Relaxed structures from a DFT study of Pt(MeCp)Me3 adsorbed on fluorinated β-Ga2O3(010), with 2.9 terminal F and 8.7 bridging F per nm²

They can include metastable forms and reference structures, such as a clean host or a free molecule. Learned potentials proposed many of the starting structures, and made any amorphous part.

A slab (C9F32Ga48H16O56Pt), relaxed in r2SCAN+rVV10 with the first 48 atoms held:
162
Lattice="11.595 0 0 -2.9132 11.8541 0 0 0 31" pbc="T T F"
F 0.421 1.846 5.002
F 6.207 1.847 5.006
F 2.45 10.017 5.001
F 8.243 10.016 5
F 1.438 5.93 5.186
F 7.235 5.929 5.186
F 4.337 5.929 5.371
F 10.134 5.93 5.371
Ga 0.072 5.023 6.224
Ga 5.868 5.022 6.224
Ga 2.802 6.839 6.224
Ga 8.6 6.838 6.224
F 1.545 0.019 6.572
F 7.342 0.02 6.572
Ga 1.179 1.976 6.566
Ga 6.975 1.976 6.567
O 1.456 3.825 6.609
F 4.438 3.794 6.647
O 7.253 3.825 6.608
F 10.237 3.793 6.646
O 1.418 8.035 6.608
O 7.216 8.034 6.609
F -1.565 8.067 6.646
F 4.232 8.066 6.645
Ga 1.692 9.885 6.566
Ga 7.489 9.884 6.566
F 1.327 11.842 6.574
F 7.125 11.844 6.573
O 0.003 5.939 7.832
O 2.871 5.923 7.832
O 5.801 5.938 7.832
O 8.669 5.922 7.832
O 2.711 2.022 7.922
O 8.508 2.022 7.923
Ga 2.882 4.02 7.894
Ga 8.68 4.019 7.893
Ga -0.009 7.841 7.893
Ga 5.79 7.84 7.894
O 0.161 9.838 7.921
O 5.959 9.839 7.92
Ga 4.268 1.071 8.055
Ga 10.066 1.071 8.054
O 0.104 1.823 8.086
O 5.9 1.823 8.087
O 2.77 10.037 8.085
O 8.567 10.038 8.085
Ga -1.396 10.79 8.053
Ga 4.402 10.79 8.053
Ga -0.044 4.849 9.32
Ga 5.766 4.842 9.307
Ga 2.912 7.013 9.324
Ga 8.705 7.016 9.316
O 4.156 3.971 9.374
O 9.953 3.958 9.378
O -1.281 7.889 9.375
O 4.518 7.889 9.389
O 7.33 3.833 9.47
O 1.539 3.862 9.465
O 1.341 8.015 9.467
O 7.129 8.008 9.471
O 4.259 0.063 9.586
O 10.065 0.055 9.578
Ga 7.141 1.835 9.571
Ga 1.345 1.861 9.554
Ga 1.547 10.007 9.569
Ga 7.321 9.997 9.554
O -1.393 11.804 9.582
O 4.403 11.776 9.62
O 5.85 5.863 10.846
O 8.609 5.97 10.841
Ga 2.97 4.096 10.878
Ga 8.774 4.053 10.896
O 0.07 5.874 10.856
O 2.826 6.015 10.884
Ga -0.095 7.788 10.886
Ga 5.683 7.78 10.918
O 2.78 2.099 10.973
O 8.586 2.066 10.986
O 0.088 9.772 10.98
O 5.877 9.774 10.99
Ga 4.35 1.088 11.126
Ga 10.165 1.087 11.107
O 5.979 1.927 11.097
O 0.163 1.991 11.065
O 2.712 9.898 11.087
O 8.505 9.887 11.06
Ga -1.486 10.77 11.114
Ga 4.311 10.792 11.217
Ga 5.844 4.792 12.33
O 4.188 4.104 12.363
O 10.007 4.146 12.396
Ga 0.044 4.892 12.401
Ga 2.849 7.04 12.415
Ga 8.633 6.976 12.367
O -1.333 7.724 12.364
Ga 1.434 1.915 12.536
O 1.594 3.933 12.531
O 7.419 3.893 12.497
O 4.507 7.732 12.473
O 1.26 7.938 12.53
O 7.087 7.926 12.507
Ga 7.226 9.959 12.528
O 1.45 0.019 12.59
O 4.284 0.011 12.609
O 10.148 0.007 12.591
Ga 7.231 1.856 12.605
Ga 1.437 9.964 12.571
O 4.336 11.811 12.774
O 2.841 2.118 13.832
O 8.678 2.123 13.832
F -0.11 2.171 13.811
F 5.665 2.218 13.766
F 5.872 5.843 13.812
F 2.921 9.711 13.775
O 5.86 9.741 13.828
F 8.81 9.71 13.755
O -0.004 9.753 13.841
Ga 3.083 3.964 13.856
Ga 8.888 3.968 13.878
F 0.092 5.944 13.91
F 2.818 5.949 13.908
F 8.561 5.943 13.879
Ga -0.267 7.914 13.877
Ga 5.706 7.886 13.94
Ga 4.214 0.931 14.223
Ga 10.073 0.925 14.191
Ga -1.38 10.964 14.199
Ga 4.426 10.853 14.447
F 0.044 0.011 15.048
F 5.579 0.141 15.135
F 2.803 0.022 15.268
F 8.887 0.052 15.299
F 3.61 4.084 15.532
F -1.012 7.764 15.464
F 9.378 4.158 15.554
H 7.591 9.854 15.615
C 5.727 7.582 15.996
F 4.222 10.112 16.049
H 4.786 5.508 16.145
H 4.886 8.26 16.214
C 5.641 6.139 16.334
C 7.071 7.999 16.506
C 7.558 9.396 16.598
C 6.891 5.704 16.758
C 7.766 6.85 16.874
H 7.178 4.683 16.962
H 8.554 9.425 17.04
H 8.802 6.822 17.179
H 6.874 10.012 17.185
Pt 5.949 7.071 18.401
H 3.384 6.942 18.639
H 5.184 9.436 19.037
H 4.098 5.41 19.204
C 4.176 6.496 19.246
C 5.867 8.758 19.555
H 6.863 9.204 19.6
H 6.956 5.165 19.804
C 6.866 6.229 20.018
H 7.845 6.692 20.123
H 4.079 6.838 20.274
H 5.502 8.576 20.565
H 6.276 6.384 20.918

A slab (C9F32Ga48H16O56Pt), relaxed in r2SCAN+rVV10 with the first 48 atoms held:
162
Lattice="11.595 0 0 -2.9132 11.8541 0 0 0 31" pbc="T T F"
F 0.421 1.846 5.002
F 6.207 1.847 5.006
F 2.45 10.017 5.001
F 8.243 10.016 5
F 1.438 5.93 5.186
F 7.235 5.929 5.186
F 4.337 5.929 5.371
F 10.134 5.93 5.371
Ga 0.072 5.023 6.224
Ga 5.868 5.022 6.224
Ga 2.802 6.839 6.224
Ga 8.6 6.838 6.224
F 1.545 0.019 6.572
F 7.342 0.02 6.572
Ga 1.179 1.976 6.566
Ga 6.975 1.976 6.567
O 1.456 3.825 6.609
F 4.438 3.794 6.647
O 7.253 3.825 6.608
F 10.237 3.793 6.646
O 1.418 8.035 6.608
O 7.216 8.034 6.609
F -1.565 8.067 6.646
F 4.232 8.066 6.645
Ga 1.692 9.885 6.566
Ga 7.489 9.884 6.566
F 1.327 11.842 6.574
F 7.125 11.844 6.573
O 0.003 5.939 7.832
O 2.871 5.923 7.832
O 5.801 5.938 7.832
O 8.669 5.922 7.832
O 2.711 2.022 7.922
O 8.508 2.022 7.923
Ga 2.882 4.02 7.894
Ga 8.68 4.019 7.893
Ga -0.009 7.841 7.893
Ga 5.79 7.84 7.894
O 0.161 9.838 7.921
O 5.959 9.839 7.92
Ga 4.268 1.071 8.055
Ga 10.066 1.071 8.054
O 0.104 1.823 8.086
O 5.9 1.823 8.087
O 2.77 10.037 8.085
O 8.567 10.038 8.085
Ga -1.396 10.79 8.053
Ga 4.402 10.79 8.053
Ga -0.046 4.844 9.316
Ga 5.764 4.84 9.316
Ga 2.905 7.022 9.31
Ga 8.714 7.015 9.312
O 4.154 3.969 9.379
O 9.951 3.952 9.373
O -1.283 7.907 9.372
O 4.515 7.896 9.37
O 7.324 3.824 9.476
O 1.537 3.857 9.463
O 1.342 8.033 9.47
O 7.133 8.008 9.461
O 4.253 0.085 9.611
O 10.069 0.053 9.579
Ga 7.134 1.826 9.577
Ga 1.347 1.867 9.554
Ga 1.537 10.029 9.567
Ga 7.323 10.002 9.554
O -1.398 11.813 9.574
O 4.415 11.77 9.62
O 0.049 5.893 10.836
O 8.613 5.961 10.828
Ga 8.768 4.04 10.891
Ga 2.971 4.096 10.889
O 5.855 5.852 10.865
O 2.816 6.012 10.856
Ga -0.1 7.811 10.888
Ga 5.697 7.771 10.869
O 2.786 2.097 10.997
O 8.583 2.056 10.993
O 0.082 9.802 10.982
O 5.886 9.771 11.007
Ga 10.163 1.078 11.113
O 5.993 1.88 11.114
O 0.156 1.99 11.06
O 8.514 9.876 11.056
O 2.682 9.965 11.097
Ga -1.493 10.79 11.107
Ga 4.35 1.074 11.193
Ga 4.315 10.791 11.218
O 4.198 4.122 12.383
O 10.01 4.117 12.37
Ga 5.854 4.806 12.38
Ga 0.031 4.898 12.371
Ga 8.638 6.96 12.353
Ga 2.808 7.053 12.368
O -1.344 7.738 12.37
O 4.46 7.763 12.357
Ga 1.419 1.945 12.532
O 7.417 3.89 12.523
O 1.597 3.974 12.483
O 7.076 7.898 12.465
O 1.237 7.959 12.498
Ga 7.253 9.934 12.53
O 1.441 0.033 12.582
Ga 7.236 1.823 12.627
Ga 1.42 10.015 12.587
O 7.242 11.836 12.592
O 4.282 0.073 12.755
O 4.395 11.761 12.805
F 2.933 9.709 13.725
F 5.713 2.125 13.76
O 8.689 2.089 13.842
F -0.113 2.19 13.8
Ga 5.611 7.836 13.805
F 8.796 9.674 13.779
O -0.012 9.755 13.834
O 2.729 2.216 13.881
Ga 8.915 3.934 13.873
Ga 3.073 4.042 13.874
F 0.068 5.937 13.883
F 5.875 5.912 13.879
F 8.592 5.916 13.852
F 2.761 5.997 13.871
Ga -0.245 7.908 13.868
O 5.959 9.651 13.919
Ga 10.114 0.922 14.191
Ga -1.417 10.945 14.176
Ga 4.072 1.069 14.357
Ga 4.565 10.773 14.449
F -2.892 11.845 15.038
F 2.643 0.008 15.279
F 9.034 0.004 15.345
F 4.741 7.738 15.397
H 7.962 8.204 15.409
F 9.493 4.139 15.511
F 3.81 4.231 15.452
F -0.817 7.766 15.523
H 7.251 6.584 15.767
F 4.888 1.027 15.9
H 1.776 9.753 15.856
C 7.583 7.532 16.19
C 3.779 10.72 16.283
H 3.469 11.774 16.347
C 2.65 9.8 16.491
H 8.409 7.33 16.87
Pt 6.037 8.533 17.051
H 5.077 6.197 17.309
C 4.705 10.415 17.407
H 1.033 7.904 17.552
C 2.854 9.023 17.588
H 5.474 11.104 17.728
C 5.728 6.748 17.988
H 2.458 6.957 17.978
H 7.933 9.966 17.96
C 1.977 7.933 18.097
H 6.663 6.22 18.151
C 4.105 9.436 18.193
C 7.291 9.23 18.455
H 5.236 6.979 18.93
H 7.911 8.434 18.866
H 1.761 8.057 19.161
H 4.41 9.159 19.195
H 6.733 9.716 19.257

A slab (C9F32Ga48H16O56Pt), relaxed in r2SCAN+rVV10 with the first 48 atoms held:
162
Lattice="11.595 0 0 -2.9132 11.8541 0 0 0 31" pbc="T T F"
F 0.421 1.846 5.002
F 6.207 1.847 5.006
F 2.45 10.017 5.001
F 8.243 10.016 5
F 1.438 5.93 5.186
F 7.235 5.929 5.186
F 4.337 5.929 5.371
F 10.134 5.93 5.371
Ga 0.072 5.023 6.224
Ga 5.868 5.022 6.224
Ga 2.802 6.839 6.224
Ga 8.6 6.838 6.224
F 1.545 0.019 6.572
F 7.342 0.02 6.572
Ga 1.179 1.976 6.566
Ga 6.975 1.976 6.567
O 1.456 3.825 6.609
F 4.438 3.794 6.647
O 7.253 3.825 6.608
F 10.237 3.793 6.646
O 1.418 8.035 6.608
O 7.216 8.034 6.609
F -1.565 8.067 6.646
F 4.232 8.066 6.645
Ga 1.692 9.885 6.566
Ga 7.489 9.884 6.566
F 1.327 11.842 6.574
F 7.125 11.844 6.573
O 0.003 5.939 7.832
O 2.871 5.923 7.832
O 5.801 5.938 7.832
O 8.669 5.922 7.832
O 2.711 2.022 7.922
O 8.508 2.022 7.923
Ga 2.882 4.02 7.894
Ga 8.68 4.019 7.893
Ga -0.009 7.841 7.893
Ga 5.79 7.84 7.894
O 0.161 9.838 7.921
O 5.959 9.839 7.92
Ga 4.268 1.071 8.055
Ga 10.066 1.071 8.054
O 0.104 1.823 8.086
O 5.9 1.823 8.087
O 2.77 10.037 8.085
O 8.567 10.038 8.085
Ga -1.396 10.79 8.053
Ga 4.402 10.79 8.053
Ga -0.04 4.848 9.32
Ga 5.763 4.84 9.314
Ga 2.907 7.016 9.319
Ga 8.714 7.016 9.316
O 4.154 3.967 9.377
O 9.956 3.958 9.373
O -1.279 7.903 9.373
O 4.515 7.892 9.38
O 7.329 3.832 9.471
O 1.54 3.855 9.466
O 1.345 8.031 9.472
O 7.13 8.003 9.462
Ga 7.319 9.994 9.547
O 10.066 0.049 9.575
O 4.258 0.086 9.618
Ga 7.133 1.84 9.569
Ga 1.348 1.865 9.556
Ga 1.535 10.03 9.566
O -1.396 11.809 9.575
O 4.416 11.783 9.605
O 0.067 5.89 10.845
O 8.617 5.968 10.836
Ga 2.976 4.087 10.89
Ga 8.777 4.055 10.891
O 5.849 5.849 10.862
O 2.822 6.006 10.868
Ga -0.093 7.807 10.888
Ga 5.692 7.764 10.892
O 2.783 2.089 10.997
O 8.588 2.067 10.984
O 0.085 9.8 10.986
O 5.881 9.765 10.99
O 8.512 9.869 11.048
Ga 10.163 1.076 11.106
O 5.984 1.905 11.101
O 0.16 1.98 11.062
O 2.684 9.961 11.096
Ga -1.495 10.782 11.103
Ga 4.351 1.076 11.209
Ga 4.316 10.788 11.176
O 4.204 4.094 12.383
O 10.021 4.139 12.377
Ga 5.852 4.806 12.375
Ga 0.048 4.907 12.388
Ga 2.821 7.041 12.388
Ga 8.643 6.958 12.373
O -1.335 7.734 12.361
O 4.474 7.748 12.402
Ga 1.421 1.92 12.539
O 7.43 3.904 12.506
O 1.597 3.954 12.499
O 7.078 7.886 12.476
O 1.257 7.971 12.514
Ga 7.253 9.921 12.513
O 1.42 0.009 12.589
Ga 7.247 1.865 12.59
Ga 1.415 10.015 12.583
O 7.218 11.831 12.58
O 4.382 11.803 12.733
O 4.287 0.068 12.773
F 2.964 9.787 13.742
F 5.752 2.131 13.767
O 8.686 2.111 13.834
F -0.115 2.17 13.794
F 8.775 9.653 13.776
O -0.009 9.763 13.846
O 2.755 2.155 13.869
Ga 3.07 3.993 13.865
Ga 8.927 3.958 13.876
F 5.897 5.866 13.877
F 8.586 5.921 13.884
F 0.09 5.959 13.901
F 2.783 5.958 13.874
Ga 5.635 7.815 13.871
Ga -0.266 7.918 13.882
O 5.949 9.655 13.861
Ga 10.081 0.919 14.177
Ga -1.466 10.915 14.179
Ga 4.604 10.798 14.301
Ga 4.116 1.016 14.421
F 8.598 11.828 15.035
H 1.719 8.453 15.153
F 8.864 0.006 15.263
F -1.106 7.799 15.422
F -0.396 11.811 15.351
F 9.538 4.091 15.511
F 3.718 4.159 15.491
F 5.045 7.697 15.52
F 3.812 10.661 15.908
H 6.861 2.119 15.952
H 2.928 7.701 16.193
C 1.958 8.193 16.19
C 4.775 1.3 16.288
H 4.21 2.253 16.335
C 6.197 1.546 16.582
H 1.187 7.558 16.621
Pt 2.022 10.029 17.082
C 4.316 0.435 17.407
H -0.432 9.503 17.494
H 3.272 0.299 17.648
C 6.554 0.941 17.746
H 4.256 9.002 17.732
H 8.575 1.612 17.879
C 0.423 9.509 18.177
H 5.434 11.753 18.234
C 5.381 0.278 18.281
C 3.336 9.078 18.311
C 7.909 0.894 18.357
H 2.966 8.092 18.58
H 0.537 8.511 18.599
H 0.267 10.235 18.976
H 3.45 9.711 19.188
H 2.397 11.734 19.286
H 7.876 1.11 19.427

A slab (C9F32Ga48H16O56Pt), relaxed in r2SCAN+rVV10 with the first 48 atoms held:
162
Lattice="11.595 0 0 -2.9132 11.8541 0 0 0 31" pbc="T T F"
F 0.421 1.846 5.002
F 6.207 1.847 5.006
F 2.45 10.017 5.001
F 8.243 10.016 5
F 1.438 5.93 5.186
F 7.235 5.929 5.186
F 4.337 5.929 5.371
F 10.134 5.93 5.371
Ga 0.072 5.023 6.224
Ga 5.868 5.022 6.224
Ga 2.802 6.839 6.224
Ga 8.6 6.838 6.224
F 1.545 0.019 6.572
F 7.342 0.02 6.572
Ga 1.179 1.976 6.566
Ga 6.975 1.976 6.567
O 1.456 3.825 6.609
F 4.438 3.794 6.647
O 7.253 3.825 6.608
F 10.237 3.793 6.646
O 1.418 8.035 6.608
O 7.216 8.034 6.609
F -1.565 8.067 6.646
F 4.232 8.066 6.645
Ga 1.692 9.885 6.566
Ga 7.489 9.884 6.566
F 1.327 11.842 6.574
F 7.125 11.844 6.573
O 0.003 5.939 7.832
O 2.871 5.923 7.832
O 5.801 5.938 7.832
O 8.669 5.922 7.832
O 2.711 2.022 7.922
O 8.508 2.022 7.923
Ga 2.882 4.02 7.894
Ga 8.68 4.019 7.893
Ga -0.009 7.841 7.893
Ga 5.79 7.84 7.894
O 0.161 9.838 7.921
O 5.959 9.839 7.92
Ga 4.268 1.071 8.055
Ga 10.066 1.071 8.054
O 0.104 1.823 8.086
O 5.9 1.823 8.087
O 2.77 10.037 8.085
O 8.567 10.038 8.085
Ga -1.396 10.79 8.053
Ga 4.402 10.79 8.053
Ga -0.044 4.849 9.32
Ga 5.766 4.842 9.314
Ga 2.908 7.019 9.315
Ga 8.707 7.011 9.319
O 4.157 3.968 9.376
O 9.952 3.958 9.375
O -1.285 7.894 9.375
O 4.515 7.893 9.374
O 7.33 3.832 9.472
O 1.536 3.859 9.464
O 1.339 8.022 9.471
O 7.132 8.011 9.468
O 4.255 0.064 9.585
O 10.067 0.056 9.58
Ga 7.143 1.833 9.571
Ga 1.343 1.865 9.554
Ga 1.544 10.01 9.568
Ga 7.326 10.002 9.561
O -1.395 11.807 9.582
O 4.406 11.774 9.622
O 8.615 5.971 10.847
Ga 8.771 4.05 10.894
Ga 2.974 4.094 10.884
O 0.059 5.884 10.852
O 5.859 5.862 10.855
O 2.809 6.007 10.861
Ga -0.11 7.798 10.891
Ga 5.689 7.779 10.886
O 2.784 2.101 10.979
O 8.584 2.059 10.992
O 0.081 9.781 10.98
O 5.881 9.776 11
Ga 4.353 1.089 11.123
Ga 10.165 1.082 11.115
O 5.987 1.913 11.098
O 0.162 1.987 11.065
O 2.701 9.922 11.097
O 8.507 9.889 11.073
Ga -1.489 10.784 11.118
Ga 4.314 10.794 11.22
O 4.2 4.132 12.369
O 10.016 4.118 12.371
Ga 5.859 4.818 12.369
Ga 0.044 4.881 12.386
Ga 2.821 7.028 12.386
Ga 8.632 6.968 12.38
O -1.341 7.737 12.385
O 4.466 7.746 12.385
Ga 1.433 1.933 12.537
O 1.606 3.943 12.514
O 7.425 3.897 12.51
O 7.079 7.918 12.495
O 1.254 7.957 12.525
O 1.437 0.029 12.597
O 4.265 0.03 12.617
Ga 7.228 1.855 12.615
Ga 7.234 9.946 12.55
Ga 1.422 9.986 12.57
O 7.228 11.851 12.601
O 4.34 11.797 12.796
F 5.661 2.21 13.748
O 8.671 2.109 13.848
F -0.106 2.177 13.804
Ga 5.619 7.854 13.85
F 2.921 9.725 13.795
F 8.785 9.698 13.81
O -0.015 9.768 13.837
O 2.81 2.159 13.856
Ga 3.109 4.002 13.875
Ga 8.925 3.952 13.877
F 0.08 5.936 13.882
F 5.915 5.89 13.853
F 8.595 5.926 13.889
F 2.78 5.967 13.888
Ga -0.238 7.913 13.878
O 5.875 9.701 13.864
Ga 10.09 0.932 14.196
Ga 4.164 0.972 14.219
Ga -1.409 10.961 14.2
Ga 4.463 10.822 14.446
F 0.026 0.013 15.063
F 5.451 0.187 15.191
F 2.74 0.038 15.278
F 8.937 0.033 15.323
F 3.775 4.141 15.487
F 9.601 4.103 15.485
F 5.029 7.62 15.493
F -0.739 7.761 15.551
H 2.722 8.485 16.112
H 5.139 9.622 16.38
C 4.194 10.181 16.427
C 2.951 9.406 16.625
H 0.035 10.485 17.319
C 4.086 11.283 17.401
H 0.415 8.771 17.467
C 2.101 10.093 17.488
H 7.763 0.173 17.566
H 4.856 7.051 17.782
C 0.691 9.765 17.817
C 2.83 11.251 17.984
H 5.345 0.125 18.675
H 3.383 6.766 18.744
C 4.343 7.283 18.718
Pt 4.012 9.304 18.682
H 0.501 9.843 18.889
H 6.553 9.529 19.105
H 4.948 6.982 19.571
C 5.711 9.548 19.802
H 2.083 8.626 20.251
H 5.675 10.515 20.305
H 5.841 8.759 20.539
C 3.081 9.007 20.471
H 3.026 9.967 20.981
H 3.624 8.289 21.08

A slab (C9F32Ga48H16O56Pt), relaxed in r2SCAN+rVV10 with the first 48 atoms held:
162
Lattice="11.595 0 0 -2.9132 11.8541 0 0 0 31" pbc="T T F"
F 0.421 1.846 5.002
F 6.207 1.847 5.006
F 2.45 10.017 5.001
F 8.243 10.016 5
F 1.438 5.93 5.186
F 7.235 5.929 5.186
F 4.337 5.929 5.371
F 10.134 5.93 5.371
Ga 0.072 5.023 6.224
Ga 5.868 5.022 6.224
Ga 2.802 6.839 6.224
Ga 8.6 6.838 6.224
F 1.545 0.019 6.572
F 7.342 0.02 6.572
Ga 1.179 1.976 6.566
Ga 6.975 1.976 6.567
O 1.456 3.825 6.609
F 4.438 3.794 6.647
O 7.253 3.825 6.608
F 10.237 3.793 6.646
O 1.418 8.035 6.608
O 7.216 8.034 6.609
F -1.565 8.067 6.646
F 4.232 8.066 6.645
Ga 1.692 9.885 6.566
Ga 7.489 9.884 6.566
F 1.327 11.842 6.574
F 7.125 11.844 6.573
O 0.003 5.939 7.832
O 2.871 5.923 7.832
O 5.801 5.938 7.832
O 8.669 5.922 7.832
O 2.711 2.022 7.922
O 8.508 2.022 7.923
Ga 2.882 4.02 7.894
Ga 8.68 4.019 7.893
Ga -0.009 7.841 7.893
Ga 5.79 7.84 7.894
O 0.161 9.838 7.921
O 5.959 9.839 7.92
Ga 4.268 1.071 8.055
Ga 10.066 1.071 8.054
O 0.104 1.823 8.086
O 5.9 1.823 8.087
O 2.77 10.037 8.085
O 8.567 10.038 8.085
Ga -1.396 10.79 8.053
Ga 4.402 10.79 8.053
Ga -0.035 4.845 9.315
Ga 5.764 4.853 9.324
Ga 2.917 6.998 9.346
Ga 8.702 7.019 9.312
O 4.153 3.981 9.38
O 9.96 3.957 9.368
O -1.283 7.894 9.369
O 4.522 7.879 9.393
O 1.538 3.85 9.473
O 7.337 3.847 9.468
O 1.338 8.008 9.471
O 7.133 8.014 9.47
O 4.264 0.059 9.587
O 10.056 0.056 9.583
Ga 1.341 1.856 9.562
Ga 7.137 1.858 9.559
Ga 1.535 10 9.558
Ga 7.325 9.995 9.56
O -1.389 11.797 9.59
O 4.4 11.801 9.586
O 8.622 5.982 10.845
Ga 2.98 4.091 10.898
Ga 8.787 4.074 10.879
O 0.066 5.867 10.855
O 5.877 5.865 10.866
O 2.814 6.008 10.911
Ga -0.1 7.777 10.876
Ga 5.681 7.78 10.944
O 2.784 2.083 10.984
O 8.583 2.084 10.986
O 0.081 9.774 10.988
O 5.87 9.783 10.977
Ga 4.357 1.087 11.124
Ga 10.151 1.071 11.124
O 0.163 1.947 11.078
O 5.959 1.971 11.073
O 2.698 9.894 11.078
O 8.493 9.904 11.083
Ga -1.497 10.774 11.131
Ga 4.3 10.778 11.127
O -1.339 7.752 12.345
O 4.223 4.093 12.37
O 10.026 4.1 12.36
Ga 0.064 4.857 12.384
Ga 5.844 4.874 12.402
Ga 8.614 7.022 12.354
O 4.519 7.71 12.449
O 1.603 3.885 12.521
O 7.404 3.913 12.534
Ga 2.871 7.026 12.472
O 7.071 7.959 12.505
Ga 1.402 9.948 12.549
Ga 7.183 9.925 12.549
O 1.442 0.002 12.633
O 4.3 -0.001 12.615
O 7.235 0.028 12.612
Ga 1.438 1.905 12.554
Ga 7.23 1.924 12.552
O 1.274 7.944 12.552
O 7.193 11.836 12.618
F -0.124 2.131 13.819
F 5.672 2.14 13.812
O 8.658 2.114 13.85
F 8.589 5.924 13.837
F 8.754 9.713 13.843
F 2.915 9.779 13.786
O 5.74 9.76 13.822
O 2.853 2.102 13.862
Ga 3.14 3.944 13.879
Ga 8.93 3.961 13.858
F 2.708 5.846 13.881
F 0.063 5.924 13.875
F 5.848 5.888 13.92
Ga -0.258 7.888 13.854
O -0.019 9.74 13.861
Ga 5.56 7.891 14.111
Ga 4.24 0.905 14.223
Ga 10.032 0.909 14.209
Ga -1.407 10.935 14.234
Ga 4.368 10.947 14.204
F 5.766 0.019 15.101
F 8.627 11.847 15.103
H 7.916 7.607 15.248
F 4.111 7.817 15.155
F 8.655 0.014 15.268
F -0.047 11.85 15.276
F -1.092 7.697 15.39
F 3.894 4.067 15.462
F 9.593 4.138 15.473
C 7.015 7.794 15.829
H 7.016 10.053 15.996
H 5.884 4.902 16.119
H 7.648 5.054 16.319
C 6.734 9.107 16.424
C 6.678 5.333 16.732
C 6.527 6.81 16.804
H -1.495 9.364 16.828
H 9.756 6.294 17.328
C 5.947 8.923 17.564
H 6.596 4.898 17.728
C 5.846 7.508 17.809
C -1.955 9.544 17.803
H -2.376 10.549 17.863
Pt 8.123 8.174 17.973
H 5.496 9.704 18.158
C 9.538 6.729 18.306
H 5.309 7.046 18.624
H -1.194 9.421 18.573
H -1.141 7.134 18.733
H 9.126 5.97 18.974
C 8.257 8.512 19.983
H 7.95 9.541 20.169
H 9.271 8.357 20.341
H 7.58 7.815 20.477

The free adsorbate (C9H16Pt), relaxed in r2SCAN+rVV10:
26
C9H16Pt
Pt -0.221 -0.34 0.317
C -0.559 0.232 -1.914
C 0.757 0.669 -1.566
C 1.245 2.077 -1.577
C 1.519 -0.481 -1.231
C 0.684 -1.637 -1.39
C -0.589 -1.193 -1.815
H -1.37 0.867 -2.237
H 2.105 2.2 -0.92
H 0.468 2.771 -1.257
H 1.552 2.366 -2.586
H 2.556 -0.48 -0.93
H 0.977 -2.661 -1.22
H -1.445 -1.821 -2.005
C -0.3 1.358 1.474
H 0.653 1.883 1.375
H -0.468 1.129 2.526
H -1.109 1.997 1.116
C 0.571 -1.24 1.993
H 1.534 -0.783 2.226
H 0.712 -2.302 1.786
H -0.089 -1.133 2.853
C -2.048 -0.805 1.142
H -2.14 -1.889 1.223
H -2.166 -0.364 2.131
H -2.83 -0.42 0.486
